Relaxed structures from a DFT study of interstitial H near the interface of amorphous HfO2 on amorphous SiO2

They can include metastable forms and reference structures, such as a clean host or a free molecule. Learned potentials proposed many of the starting structures, and made any amorphous part.

A periodic cell (HHf40O150Si35, net moment 1 μB), relaxed in HSE06:
226
Lattice="11 0 0 0 11 0 0 0 24.3671" pbc="T T T"
Hf 7.991 7.325 0.17
Hf 3.275 10.739 0.338
O 0.792 8.606 0.487
O 1.202 3.29 0.563
Hf 4.292 7.537 0.947
O 9.459 2.8 1.099
Hf 10.632 4.674 1.135
O 6.191 8.001 1.238
O 1.507 0.265 1.331
Hf 10.801 10.2 1.253
O 9.04 8.7 1.4
O 8.72 5.778 1.468
Hf 7.243 10.094 1.523
O 3.365 9.235 1.919
O 9.18 0.149 2.049
O 3.945 0.826 1.951
Hf 2.276 2.178 2.126
O 0.601 5.958 2.291
O 4.298 3.263 2.489
O 3.401 6.658 2.512
Hf 5.686 1.83 2.857
O 7.424 2.913 2.889
O 0.206 9.093 2.969
O 5.724 10.657 2.993
O 0.329 1.818 3.121
Hf 9.276 1.874 3.134
O 1.96 3.888 3.198
O 9.835 4.126 3.236
Hf 7.874 4.905 3.17
Hf 1.635 7.612 3.269
O 7.569 9.167 3.313
Hf 9.332 8.265 3.44
Hf 3.851 4.92 3.617
O 5.945 5.392 3.583
Hf 3.653 10.417 3.575
O 2.579 1.072 4.002
Hf 0.406 4.981 4.291
O 8.29 6.634 4.253
O 8.151 0.564 4.374
O 10.882 7.075 4.431
O 2.71 8.756 4.526
O 2.154 6.024 4.687
O 5.436 1.592 4.774
Hf 6.621 10.079 4.875
Hf 1.063 1.841 5.109
O 9.939 2.228 5.234
O 3.901 3.847 5.347
O 9.264 9.023 5.345
O 4.629 10.141 5.284
O 7.646 4.367 5.373
O 6.117 8.147 5.419
Hf 6.513 6.183 5.553
O 4.473 6.255 5.575
O 1.276 3.783 5.693
O 0.252 0.078 5.77
O 10.185 5.232 6.013
Hf 9.146 0.297 6.113
Hf 9.816 7.224 6.241
Hf 4.11 8.316 6.154
Hf 4.42 2.167 6.407
Hf 9.051 3.58 6.562
Hf 2.759 5.122 6.574
O 2.418 1.58 6.695
O 7.26 10.618 6.717
O 8 6.681 7.005
O 0.449 7.96 7.135
O 8.334 1.802 7.181
O 2.716 9.636 7.417
Hf 0.76 9.99 7.356
O 3.187 6.951 7.483
O 4.859 0.527 7.579
O 5.895 2.858 7.63
O 9.737 10.279 7.809
O 5.06 8.709 7.911
O 0.015 3.027 7.983
O 3.409 3.644 7.951
O 1.261 5.456 8.008
O 5.787 5.724 8.152
Hf 6.734 0.954 8.255
O 8.789 4.211 8.483
Hf 1.814 2.205 8.551
O 0.82 0.453 8.75
Hf 1.694 7.356 8.784
Hf 7.763 5.996 8.919
Hf 4 10.283 8.973
Hf 10.81 4.601 9.215
O 9.778 6.476 9.197
Hf 5.094 3.991 9.259
Hf 4.898 7.323 9.349
O 3.306 1.214 9.536
O 0.438 8.915 9.517
O 6.073 10.414 9.603
O 8.409 1.117 9.66
O 3.183 8.429 9.699
O 6.935 7.57 9.797
Hf 10.028 10.829 9.766
O 3.775 5.749 9.939
O 5.954 2.178 10.072
O 6.873 4.604 10.206
O 1.377 3.504 10.271
O 1.051 6.24 10.479
Hf 7.971 2.911 10.583
O 9.056 9.243 10.628
Hf 10.42 7.671 10.841
O 9.848 3.665 10.879
O 3.978 3.601 11.026
Hf 7.046 9.317 10.98
O 10.786 0.861 11.215
O 5.126 8.297 11.312
O 3.886 10.54 11.289
Hf 4.209 1.628 11.392
Hf 2.587 5.033 11.446
Hf 0.28 2.581 11.899
O 9.017 6.624 11.861
O 7.352 10.869 12.126
Si 4.193 9.272 12.233
O 2.375 1.859 12.337
O 7.85 2.421 12.44
O 0.354 8.006 12.521
O 5.442 1.521 12.91
O 1.027 4.355 12.904
O 7.282 8.194 12.941
Si 7.008 1.156 13.021
O 3.484 5.886 12.995
O 2.969 8.677 13.101
Si 8.427 7.053 13.272
O 5.246 9.72 13.42
O 0.361 1.919 13.793
Si 1.884 1.431 13.852
O 7.712 5.851 14.065
Si 0.079 7.677 14.065
Si 6.2 8.636 14.126
O 2.033 10.867 14.054
O 9.673 4.191 14.246
Si 0.263 4.622 14.344
Si 4.331 6.036 14.35
O 9.47 7.809 14.258
O 5.393 7.281 14.387
Si 2.353 9.363 14.449
O 7.478 0.867 14.537
O 0.463 6.198 14.54
O 5.067 4.607 14.593
O 2.855 2.181 14.884
O 0.986 8.674 14.946
Si 8.411 4.803 15.081
O 7.097 9.323 15.278
O 7.252 3.844 15.711
O 0.799 3.943 15.692
O 3.503 6.324 15.732
O 3.418 9.333 15.67
Si 7.677 10.805 15.706
Si 5.639 3.954 15.963
O 9.217 10.866 16.228
O 4.962 2.521 16.329
O 9.098 5.615 16.295
Si 3.417 2.045 16.389
O 0.31 1.492 16.751
O 3.094 0.568 16.928
O 6.78 0.253 16.956
Si 0.906 3.008 16.988
Si 3.369 10.005 17.143
O 5.17 4.933 17.188
Si 4.256 6.284 17.172
O 2.487 2.975 17.338
Si 10.027 0.697 17.363
O 5.313 7.488 17.44
Si 8.892 5.828 17.87
O 4.717 10.003 17.977
O 9.117 1.859 18.063
O 2.369 9.118 18.053
O 0.082 3.611 18.238
O 7.642 6.736 18.173
Si 6.19 10.515 18.239
O 3.152 6.516 18.327
O 8.579 4.39 18.527
O 10.19 6.534 18.487
Si 6.432 7.646 18.603
O 6.988 9.166 18.644
O 10.435 10.682 18.557
Si 9.622 3.208 18.801
Si 2.613 7.869 19.068
O 6.227 0.567 19.44
O 1.231 7.493 19.731
Si 10.675 7.215 19.857
O 5.902 7.162 20.057
O 9.945 8.634 20.138
Si 10.001 10.239 20.053
O 3.613 8.331 20.268
O 9.7 3.042 20.399
O 8.558 10.808 20.47
Si 7.15 0.523 20.748
O 10.404 6.198 21.091
Si 4.72 7.501 21.114
O 0.064 10.88 21.098
O 7.383 2.036 21.197
Si 8.573 3.062 21.532
O 3.99 6.176 21.682
O 7.795 4.436 21.866
O 6.321 10.754 21.876
O 5.371 8.377 22.328
O 1.005 7.543 22.528
Si 0.487 0.301 22.587
O 1.074 1.816 22.608
Si 10.632 6.618 22.644
O 5.227 4.136 22.704
O 2.635 4.052 22.785
O 9.315 2.585 22.89
Si 3.915 5.075 22.882
Si 6.088 9.667 23.013
O 1.757 10.259 22.991
Si 6.738 4.508 23.109
O 9.376 7.448 23.162
Si 1.626 8.636 23.501
Si 1.988 2.78 23.556
O 10.815 5.394 23.69
O 6.805 5.976 23.713
O 10.397 10.951 23.714
H 8.686 0.325 23.834
O 7.439 9.263 23.805
O 3.193 8.572 23.882
O 7.943 0.829 24.245
O 3.08 1.789 24.234
O 7.191 3.38 24.22
O 5.231 10.336 24.237
Si 8.471 2.392 24.257
O 3.938 5.878 24.276

A periodic cell (HHf40O150Si35, charge -1), relaxed in HSE06:
226
Lattice="11 0 0 0 11 0 0 0 24.3671" pbc="T T T"
Hf 7.94 7.342 0.173
Hf 3.21 10.723 0.371
O 1.151 3.32 0.545
O 0.757 8.591 0.45
Hf 4.251 7.501 0.951
O 9.43 2.809 1.111
Hf 10.578 4.691 1.116
Hf 10.736 10.195 1.173
O 1.414 0.283 1.339
O 6.145 7.987 1.257
O 6.766 0.959 1.385
O 8.661 5.784 1.449
O 8.985 8.665 1.444
Hf 7.199 10.057 1.633
O 3.261 9.197 1.925
O 9.166 0.144 2.014
O 3.87 0.79 1.987
Hf 2.223 2.168 2.123
O 0.58 5.949 2.28
O 4.296 3.266 2.474
O 3.371 6.626 2.51
Hf 5.668 1.792 2.776
O 0.192 9.087 2.933
O 7.402 2.969 3.013
O 0.292 1.865 3.14
Hf 9.223 1.886 3.098
O 5.582 10.501 3.058
O 1.956 3.89 3.196
O 9.81 4.159 3.227
Hf 7.85 4.927 3.176
Hf 1.606 7.609 3.235
O 7.572 9.2 3.443
Hf 9.334 8.295 3.476
Hf 3.842 4.896 3.61
O 5.928 5.443 3.593
Hf 3.575 10.389 3.603
O 2.537 1.08 4.015
Hf 0.4 4.972 4.279
O 8.286 6.658 4.285
O 8.117 0.567 4.367
O 10.875 7.064 4.424
O 2.66 8.712 4.547
O 2.145 6.006 4.693
O 5.469 1.474 4.78
Hf 6.502 10.153 4.919
Hf 1.026 1.849 5.111
O 9.897 2.238 5.231
O 3.907 3.819 5.349
O 7.594 4.408 5.427
O 6.05 8.189 5.441
O 9.346 9.032 5.393
O 4.497 10.157 5.365
O 4.455 6.242 5.601
Hf 6.491 6.223 5.553
O 1.268 3.779 5.7
O 0.225 0.093 5.777
O 10.171 5.212 6.009
Hf 9.116 0.3 6.098
Hf 9.808 7.208 6.239
Hf 4.061 8.304 6.172
Hf 4.427 2.115 6.357
Hf 9.007 3.585 6.549
Hf 2.752 5.106 6.568
O 2.416 1.569 6.689
O 7.239 10.623 6.742
O 7.986 6.714 7.022
O 8.316 1.802 7.193
O 0.432 7.944 7.151
Hf 0.712 9.979 7.348
O 3.188 6.927 7.514
O 2.665 9.595 7.472
O 4.839 0.521 7.614
O 5.872 2.841 7.618
O 9.711 10.297 7.822
O 5.033 8.71 7.935
O 0.018 3.015 7.999
O 3.39 3.644 7.966
O 1.246 5.462 8.013
O 5.78 5.724 8.165
Hf 6.72 0.957 8.271
Hf 1.817 2.195 8.535
O 8.787 4.212 8.485
O 0.811 0.443 8.747
Hf 1.687 7.366 8.782
Hf 7.757 5.995 8.919
Hf 3.973 10.271 8.991
Hf 5.083 3.984 9.242
Hf 10.809 4.595 9.21
O 9.768 6.47 9.225
Hf 4.892 7.32 9.363
O 0.419 8.923 9.523
O 3.285 1.202 9.557
O 6.059 10.412 9.627
O 8.401 1.117 9.677
O 3.176 8.411 9.74
O 6.931 7.562 9.818
Hf 10.025 10.83 9.769
O 3.781 5.738 9.946
O 5.948 2.176 10.072
O 6.869 4.598 10.208
O 1.378 3.507 10.275
O 1.055 6.255 10.49
Hf 7.97 2.915 10.587
O 9.049 9.241 10.634
Hf 10.423 7.676 10.847
O 9.847 3.659 10.887
O 3.977 3.594 11.026
Hf 7.042 9.318 10.983
O 10.787 0.857 11.225
O 5.129 8.294 11.339
O 3.874 10.534 11.312
Hf 4.212 1.626 11.387
Hf 2.587 5.03 11.432
Hf 0.287 2.578 11.89
O 9.04 6.63 11.897
O 7.353 10.865 12.144
O 2.382 1.856 12.344
Si 4.194 9.271 12.254
O 7.841 2.424 12.448
O 0.348 8.068 12.529
O 5.436 1.519 12.917
O 1.027 4.361 12.887
Si 7.002 1.157 13.028
O 3.486 5.888 12.988
O 7.291 8.206 12.955
O 2.981 8.676 13.143
Si 8.44 7.075 13.293
O 5.246 9.727 13.441
O 0.369 1.925 13.794
Si 1.89 1.435 13.857
O 7.719 5.871 14.08
Si 0.084 7.712 14.066
Si 6.205 8.643 14.136
O 2.042 10.873 14.082
O 9.678 4.198 14.236
Si 0.266 4.644 14.317
Si 4.333 6.041 14.338
O 9.477 7.839 14.282
O 5.399 7.284 14.388
O 0.461 6.22 14.505
Si 2.37 9.373 14.486
O 7.463 0.875 14.55
O 5.07 4.613 14.587
O 2.865 2.186 14.889
O 1.001 8.678 14.974
Si 8.421 4.808 15.076
O 7.101 9.327 15.291
O 7.26 3.849 15.703
O 0.831 3.976 15.657
O 3.506 6.334 15.72
O 3.435 9.354 15.713
Si 7.672 10.813 15.717
Si 5.648 3.969 15.958
O 9.218 10.884 16.226
O 4.964 2.544 16.343
O 9.118 5.613 16.287
Si 3.419 2.061 16.395
O 0.312 1.532 16.71
O 3.09 0.589 16.948
O 6.778 0.251 16.972
Si 0.911 3.044 16.954
O 5.198 4.969 17.172
Si 4.268 6.31 17.155
Si 3.382 10.03 17.188
Si 10.046 0.724 17.341
O 2.486 3.002 17.332
O 5.302 7.537 17.423
Si 8.884 5.845 17.856
O 9.133 1.879 18.049
O 7.638 6.773 18.114
O 2.382 9.123 18.08
O 4.711 10.076 18.055
O 0.07 3.663 18.181
O 3.168 6.517 18.315
Si 6.206 10.553 18.287
O 8.558 4.407 18.507
O 10.181 6.543 18.479
O 10.504 10.715 18.518
Si 6.425 7.661 18.592
O 6.972 9.181 18.683
Si 9.626 3.242 18.771
Si 2.624 7.856 19.076
O 6.316 0.628 19.464
O 1.247 7.432 19.718
Si 10.68 7.217 19.848
O 5.89 7.119 20.019
Si 10.083 10.265 20.018
O 10.001 8.663 20.088
O 3.623 8.316 20.274
O 9.757 3.098 20.361
O 8.643 10.836 20.42
Si 7.257 0.555 20.767
O 10.342 6.228 21.085
Si 4.741 7.486 21.111
O 0.162 10.885 21.051
O 7.528 2.039 21.273
Si 8.667 3.152 21.532
O 3.997 6.183 21.704
O 7.795 4.493 21.764
O 6.428 10.761 21.869
O 5.444 8.374 22.275
O 0.93 7.601 22.462
Si 0.545 0.298 22.561
O 1.131 1.813 22.577
O 5.253 4.131 22.647
Si 10.562 6.683 22.635
O 2.653 4.047 22.792
O 9.461 2.829 22.896
Si 3.944 5.055 22.886
Si 6.767 4.529 23.041
Si 6.066 9.699 22.993
O 1.806 10.245 22.982
O 9.304 7.522 23.138
Si 1.61 8.619 23.477
Si 1.976 2.793 23.57
O 6.802 6.004 23.641
O 10.771 5.487 23.701
O 10.451 10.951 23.662
O 3.156 8.448 23.865
O 7.36 9.358 23.911
H 8.208 1.01 23.961
O 5.021 10.339 24.037
O 7.257 3.421 24.13
Si 8.53 2.397 24.181
O 3.034 1.812 24.313
O 3.988 5.818 24.299

A periodic cell (HHf40O150Si35, charge -1), relaxed in HSE06:
226
Lattice="11 0 0 0 11 0 0 0 24.3671" pbc="T T T"
Hf 7.933 7.229 0.165
Hf 3.349 10.788 0.249
O 1.28 3.313 0.512
O 0.831 8.847 0.573
Hf 4.23 7.538 0.871
O 9.395 2.673 1.072
Hf 10.58 4.569 1.153
O 6.109 7.945 1.204
O 1.719 0.445 1.321
O 8.67 5.606 1.407
Hf 10.96 10.517 1.48
O 8.808 8.351 1.56
Hf 7.16 9.932 1.648
O 7.093 1.032 1.713
O 3.374 9.27 1.831
O 4.07 0.896 1.866
Hf 2.456 2.268 2.004
O 9.052 10.761 2.023
O 0.634 5.827 2.279
O 3.393 6.641 2.456
O 4.186 3.397 2.558
Hf 8.929 1.647 2.94
Hf 5.664 1.834 2.852
O 0.22 9.086 2.976
O 10.88 1.107 3.058
O 7.288 3.088 3.091
O 5.587 10.535 3.068
O 9.782 4.114 3.225
Hf 7.925 4.963 3.225
Hf 1.566 7.54 3.202
O 1.335 3.345 3.283
Hf 9.322 8.358 3.486
O 7.465 9.116 3.483
Hf 3.589 10.38 3.523
Hf 4.055 5.118 3.722
O 5.999 5.578 3.666
O 2.528 1.061 3.849
Hf 0.339 4.913 4.307
O 8.014 0.516 4.391
O 8.35 6.686 4.381
O 10.885 7.055 4.388
O 2.699 8.65 4.45
O 2.166 5.888 4.575
O 5.413 1.506 4.793
Hf 0.975 1.857 4.878
Hf 6.466 10.113 4.954
O 9.883 2.251 5.204
O 3.869 3.814 5.304
O 4.452 10.148 5.326
O 9.332 9.087 5.415
O 7.598 4.438 5.519
O 6.022 8.171 5.518
O 4.447 6.216 5.582
O 0.227 0.101 5.725
O 1.236 3.766 5.743
Hf 6.529 6.222 5.703
O 10.16 5.228 6.023
Hf 9.125 0.308 6.066
Hf 9.792 7.227 6.204
Hf 4.024 8.309 6.158
Hf 4.362 2.129 6.368
O 2.348 1.572 6.594
Hf 9.045 3.554 6.572
Hf 2.694 5.064 6.554
O 7.233 10.612 6.755
O 8.022 6.788 7.086
O 0.415 7.961 7.128
O 8.293 1.798 7.176
Hf 0.705 10.005 7.283
O 3.115 6.925 7.441
O 2.654 9.595 7.439
O 4.814 0.51 7.585
O 5.837 2.837 7.613
O 9.719 10.332 7.797
O 3.37 3.63 7.925
O 5 8.702 7.93
O 10.959 3.016 8.015
O 1.218 5.453 8.021
O 5.81 5.748 8.088
Hf 6.702 0.948 8.248
Hf 1.772 2.184 8.455
O 8.766 4.208 8.517
O 0.818 0.429 8.72
Hf 1.657 7.373 8.758
Hf 7.767 6.003 8.95
Hf 3.944 10.278 8.972
Hf 5.078 3.982 9.221
Hf 10.795 4.595 9.237
O 9.762 6.457 9.278
Hf 4.886 7.331 9.365
O 3.261 1.222 9.518
O 0.395 8.919 9.526
O 6.03 10.413 9.62
O 8.384 1.108 9.663
O 3.157 8.401 9.716
Hf 10.025 10.815 9.747
O 6.913 7.559 9.839
O 3.79 5.728 9.903
O 5.933 2.18 10.058
O 6.831 4.606 10.196
O 1.369 3.508 10.259
O 1.064 6.267 10.494
Hf 7.958 2.914 10.557
O 9.033 9.242 10.628
O 9.833 3.657 10.902
Hf 10.421 7.684 10.867
O 3.967 3.598 11.002
Hf 7.029 9.334 10.982
O 10.786 0.858 11.193
O 5.109 8.306 11.332
O 3.84 10.539 11.288
Hf 4.197 1.629 11.356
Hf 2.581 5.034 11.416
Hf 0.287 2.573 11.872
O 9.029 6.65 11.928
O 7.342 10.875 12.143
Si 4.173 9.285 12.24
O 2.377 1.86 12.332
O 7.82 2.436 12.422
O 0.343 8.079 12.546
O 5.419 1.524 12.894
O 1.022 4.364 12.878
Si 6.988 1.174 13.016
O 3.486 5.888 12.977
O 7.283 8.236 12.971
O 2.964 8.683 13.129
Si 8.43 7.106 13.322
O 5.224 9.752 13.424
Si 1.883 1.441 13.844
O 0.361 1.927 13.779
O 7.717 5.914 14.134
Si 0.077 7.716 14.08
Si 6.183 8.679 14.137
O 2.025 10.878 14.071
O 9.662 4.214 14.229
Si 0.255 4.642 14.308
Si 4.329 6.059 14.331
O 9.474 7.868 14.306
O 5.378 7.316 14.377
O 7.468 0.904 14.54
O 0.452 6.219 14.504
Si 2.355 9.379 14.473
O 5.084 4.641 14.588
O 2.856 2.193 14.876
O 0.999 8.68 14.985
Si 8.431 4.832 15.102
O 7.062 9.376 15.3
O 0.807 3.961 15.649
O 7.264 3.88 15.73
O 3.503 6.344 15.717
O 3.423 9.364 15.694
Si 7.652 10.858 15.728
Si 5.648 3.992 15.962
O 4.958 2.564 16.325
O 9.172 5.606 16.311
O 9.188 10.9 16.279
Si 3.415 2.079 16.381
O 0.297 1.525 16.745
O 3.099 0.606 16.94
O 6.748 0.33 16.968
Si 0.897 3.043 16.956
O 5.178 4.973 17.184
Si 4.269 6.327 17.152
Si 3.369 10.043 17.163
O 2.476 3.012 17.32
Si 10.03 0.73 17.395
O 5.333 7.529 17.397
Si 8.931 5.866 17.876
O 4.715 10.04 17.999
O 9.122 1.898 18.09
O 7.685 6.806 18.089
O 2.366 9.159 18.074
O 0.07 3.674 18.187
O 3.178 6.568 18.315
Si 6.185 10.568 18.253
O 8.571 4.439 18.535
O 10.22 6.556 18.53
Si 6.466 7.695 18.547
O 7.008 9.217 18.589
O 10.49 10.74 18.595
Si 9.63 3.265 18.795
Si 2.646 7.908 19.083
O 6.209 0.584 19.486
O 1.288 7.497 19.775
Si 10.726 7.229 19.901
O 5.956 7.207 20.004
Si 10.027 10.266 20.081
O 10.014 8.66 20.152
O 3.675 8.385 20.251
O 9.762 3.133 20.386
O 8.544 10.78 20.39
Si 7.194 0.551 20.754
O 10.46 6.209 21.129
Si 4.789 7.545 21.082
O 7.49 2.057 21.167
O 10.982 10.925 21.205
Si 8.636 3.135 21.524
O 4.054 6.215 21.617
O 7.778 4.471 21.819
O 6.424 10.807 21.936
O 5.465 8.404 22.295
O 1.124 1.888 22.531
O 5.198 4.107 22.615
O 0.917 7.636 22.63
Si 0.494 0.397 22.66
O 2.62 4.116 22.669
Si 10.607 6.626 22.699
Si 3.926 5.096 22.798
O 9.397 2.71 22.876
Si 6.176 9.678 23.031
O 1.784 10.344 22.971
Si 6.711 4.445 23.067
O 9.289 7.397 23.137
Si 2.041 2.836 23.474
Si 1.584 8.751 23.547
O 10.813 5.414 23.748
O 6.71 5.883 23.736
O 3.177 8.605 23.805
O 10.546 0.161 23.914
H 8.107 0.889 23.932
O 7.479 9.268 23.884
O 3.183 1.871 24.118
O 7.169 3.266 24.096
Si 8.467 2.273 24.154
O 3.897 5.879 24.198
O 5.266 10.334 24.211

A periodic cell (Hf40O150Si35), relaxed in r2SCAN:
225
Lattice="11 0 0 0 11 0 0 0 24.3671" pbc="T T T"
O 7.057 3.661 0.084
Hf 8.014 7.355 0.142
Si 8.042 2.363 0.192
Hf 3.259 10.759 0.301
O 0.831 8.63 0.499
O 1.169 3.298 0.56
O 7.099 1.22 0.936
Hf 4.322 7.59 0.937
O 9.346 2.806 1.087
Hf 10.592 4.666 1.134
O 6.237 8.031 1.233
Hf 10.804 10.242 1.219
O 1.517 0.298 1.329
O 8.691 5.819 1.448
O 9.052 8.719 1.389
Hf 7.315 10.098 1.501
O 3.959 0.872 1.909
O 3.387 9.282 1.905
O 9.167 0.169 2.009
Hf 2.276 2.208 2.099
O 0.584 5.979 2.263
O 4.305 3.324 2.436
O 3.424 6.713 2.504
Hf 5.717 1.915 2.707
O 5.834 10.762 2.911
O 7.445 2.968 2.986
O 0.214 9.131 2.966
O 0.331 1.849 3.092
Hf 9.301 1.915 3.129
O 1.964 3.907 3.197
O 9.84 4.159 3.224
Hf 7.868 4.965 3.178
Hf 1.649 7.665 3.245
O 7.582 9.155 3.302
Hf 9.364 8.283 3.433
Hf 3.699 10.489 3.537
Hf 3.858 4.969 3.601
O 5.945 5.439 3.59
O 2.576 1.097 3.973
Hf 0.413 5.026 4.279
O 8.327 6.655 4.277
O 8.197 0.58 4.352
O 10.91 7.115 4.433
O 2.728 8.82 4.499
O 5.387 1.671 4.638
O 2.169 6.064 4.661
Hf 6.669 10.103 4.845
Hf 1.081 1.891 5.092
O 9.959 2.271 5.223
O 4.682 10.191 5.233
O 3.914 3.896 5.332
O 9.278 9.063 5.334
O 7.635 4.409 5.409
O 6.139 8.177 5.407
Hf 6.507 6.209 5.599
O 4.469 6.306 5.577
O 1.288 3.829 5.689
O 0.278 0.116 5.751
O 10.192 5.268 6.01
Hf 9.174 0.328 6.105
Hf 4.118 8.365 6.131
Hf 9.824 7.262 6.243
Hf 4.451 2.193 6.34
Hf 9.058 3.613 6.558
Hf 2.765 5.166 6.569
O 2.446 1.622 6.664
O 7.277 10.643 6.694
O 8.011 6.741 7.02
O 0.461 7.993 7.146
O 8.351 1.826 7.174
Hf 0.791 10.024 7.328
O 2.753 9.707 7.367
O 4.881 0.555 7.541
O 3.173 7.006 7.472
O 5.908 2.885 7.593
O 9.758 10.302 7.801
O 3.413 3.686 7.938
O 5.079 8.74 7.888
O 0.023 3.042 7.968
O 1.26 5.48 8.004
O 5.794 5.749 8.105
Hf 6.751 0.979 8.241
Hf 1.831 2.234 8.531
O 8.792 4.229 8.479
O 0.855 0.466 8.74
Hf 1.685 7.373 8.807
Hf 7.768 6.021 8.921
Hf 4.019 10.323 8.949
Hf 5.095 4.005 9.233
Hf 10.815 4.614 9.209
O 9.782 6.493 9.204
Hf 4.895 7.352 9.325
O 3.331 1.255 9.51
O 0.43 8.927 9.555
O 6.093 10.435 9.593
O 8.424 1.127 9.663
O 3.183 8.477 9.671
O 6.937 7.593 9.79
Hf 10.052 10.824 9.766
O 3.758 5.788 9.927
O 5.96 2.196 10.047
O 6.865 4.626 10.194
O 1.377 3.52 10.271
O 1.045 6.239 10.487
Hf 7.966 2.923 10.581
O 9.054 9.257 10.655
O 9.837 3.702 10.884
Hf 10.396 7.662 10.864
O 3.984 3.63 11.012
Hf 7.043 9.336 10.991
O 10.8 0.89 11.2
O 5.122 8.306 11.289
O 3.894 10.566 11.264
Hf 4.192 1.654 11.388
Hf 2.585 5.051 11.452
Hf 0.262 2.618 11.901
O 8.971 6.62 11.877
Si 4.178 9.283 12.201
O 7.339 10.877 12.161
O 2.363 1.877 12.329
O 7.841 2.433 12.443
O 0.345 7.909 12.547
O 5.423 1.548 12.907
Si 6.99 1.177 13.042
O 1.042 4.351 12.965
O 3.485 5.9 12.999
O 7.259 8.19 12.973
O 2.923 8.679 13.017
Si 8.395 7.035 13.304
O 5.213 9.721 13.409
Si 1.854 1.43 13.838
O 0.332 1.928 13.792
O 1.987 10.859 14.003
O 7.71 5.837 14.138
Si 0.057 7.621 14.1
Si 6.169 8.654 14.148
O 9.665 4.157 14.251
O 9.45 7.785 14.288
Si 0.258 4.577 14.415
Si 4.323 6.029 14.366
O 5.367 7.292 14.419
Si 2.307 9.347 14.375
O 7.422 0.908 14.577
O 5.068 4.597 14.591
O 0.441 6.16 14.632
O 2.813 2.17 14.886
O 0.959 8.664 14.928
Si 8.41 4.746 15.121
O 7.054 9.37 15.299
O 3.395 9.292 15.569
O 7.232 3.789 15.725
O 3.472 6.277 15.743
Si 7.668 10.843 15.742
O 0.726 3.912 15.811
Si 5.615 3.897 15.953
O 9.223 10.916 16.222
O 4.961 2.442 16.273
Si 3.407 1.999 16.377
O 9.126 5.45 16.386
O 0.317 1.457 16.826
O 3.097 0.513 16.904
Si 3.368 9.94 17.047
O 6.857 0.267 17.066
Si 0.911 2.966 17.103
O 5.093 4.821 17.202
Si 4.214 6.198 17.191
Si 10.023 0.668 17.425
O 2.514 2.932 17.361
O 5.319 7.356 17.442
O 4.779 9.844 17.746
Si 8.935 5.717 17.958
O 2.374 9.08 17.987
O 9.169 1.81 18.232
O 7.618 6.548 18.21
Si 6.188 10.374 18.211
O 3.11 6.475 18.345
O 0.176 3.483 18.459
O 10.201 6.554 18.486
Si 6.442 7.522 18.596
O 7.027 9.034 18.571
O 10.396 10.573 18.562
O 8.723 4.337 18.76
Si 2.606 7.867 19.048
Si 9.707 3.107 19.057
O 6.005 0.276 19.515
O 1.218 7.571 19.748
Si 10.668 7.226 19.869
O 5.898 7.107 20.069
Si 9.927 10.209 20.073
O 3.639 8.361 20.211
O 9.881 8.603 20.209
O 8.467 10.794 20.43
Si 7.055 0.524 20.697
O 9.703 2.88 20.676
O 7.235 2.113 20.813
O 10.429 6.171 21.083
Si 4.73 7.551 21.102
O 10.99 10.889 21.1
Si 8.393 2.867 21.64
O 3.957 6.276 21.735
O 7.833 4.33 22.025
O 6.377 10.985 22.047
O 5.425 8.511 22.232
O 1.027 7.507 22.547
Si 0.457 0.308 22.581
O 1.008 1.849 22.601
Si 10.641 6.597 22.636
O 5.211 4.202 22.685
O 2.604 4.103 22.792
Si 3.891 5.129 22.898
O 8.595 2.056 23.049
Si 6.11 9.754 23.023
O 1.757 10.268 22.953
O 9.41 7.474 23.148
Si 6.699 4.609 23.163
Si 1.952 2.807 23.535
Si 1.637 8.639 23.489
O 6.764 6.146 23.569
O 10.77 5.355 23.673
O 10.418 10.949 23.735
O 3.212 8.577 23.849
O 7.474 9.361 23.821
O 3.061 1.814 24.188
O 3.946 5.899 24.314
O 5.198 10.303 24.259
